Relaxed structures from a DFT study of the gas-phase silylation Nb(CH3)3Cl2 + Si2H6 → Nb(SiH3)(CH3)3Cl + SiH3Cl

They can include metastable forms and fragments. Learned potentials proposed many of the starting structures.

A free molecule (3 C, 1 Cl, 12 H, 1 Nb and 1 Si atoms, singlet), relaxed in ωB97X-D3(BJ):
18
pbc="F F F"
Nb 0.321 -0.722 -0.304
C 1.715 0.742 -0.977
H 2.721 0.545 -0.573
H 1.375 1.732 -0.622
H 1.77 0.759 -2.079
C -1.141 0.021 -1.689
H -0.562 -0.003 -2.636
H -1.636 0.998 -1.599
H -1.923 -0.756 -1.761
C 1.007 -0.456 1.712
H 2.1 -0.596 1.581
H 0.63 -1.322 2.285
H 0.832 0.451 2.308
Cl 0.517 -2.965 -0.742
Si -1.642 0.178 1.061
H -3.005 0.016 0.476
H -1.341 1.643 1.077
H -1.738 -0.265 2.482
